Relaxed point defects in MgPd14Sn (P4/mmm)

Each is one defect in a periodic cell, named by the atoms that it adds and removes. Nearby atoms may have rearranged, and its site needn't be the most stable one. Unless it was free, the lattice is the bulk crystal's, which may come from another functional.

One interstitial H atom (HMg2Pd28Sn2, net moment 1.3 μB), relaxed in r2SCAN with the lattice free:
33
Lattice="-5.5936 -5.5959 0.0013 0 -5.594 -7.8469 0 -22.3798 -15.6911" pbc="T T T"
Pd -1.392 -26.588 -21.584
H -5.591 -29.397 -20.578
Pd -4.193 -26.572 -17.651
Pd -1.396 -23.776 -17.658
Pd -4.195 -23.776 -17.646
Mg -5.591 -27.978 -15.701
Pd -5.591 -25.186 -15.694
Mg -5.591 -22.38 -15.688
Pd -2.777 -22.376 -15.703
Pd -4.135 -23.769 -13.771
Pd -1.454 -18.174 -13.772
Pd -4.189 -20.973 -13.738
Pd -5.591 -19.574 -11.769
Pd -2.8 -19.583 -11.766
Pd -5.591 -16.801 -11.764
Pd -2.805 -16.78 -11.766
Pd -2.789 -13.987 -11.767
Pd -5.591 -22.328 -11.743
Pd -4.191 -15.402 -9.796
Pd -1.396 -15.382 -9.805
Pd -1.394 -12.586 -9.801
Pd -1.397 -9.807 -9.797
Pd -5.591 -13.986 -7.851
Sn -2.806 -13.996 -7.859
Pd -2.812 -11.186 -7.857
Sn -2.783 -8.4 -7.86
Pd -4.209 -12.585 -5.886
Pd -4.197 -9.804 -5.891
Pd -1.399 -9.783 -5.892
Pd -1.38 -6.989 -5.887
Pd -5.591 -8.467 -3.887
Pd -2.784 -5.59 -3.921
Pd -4.193 -6.992 -1.965
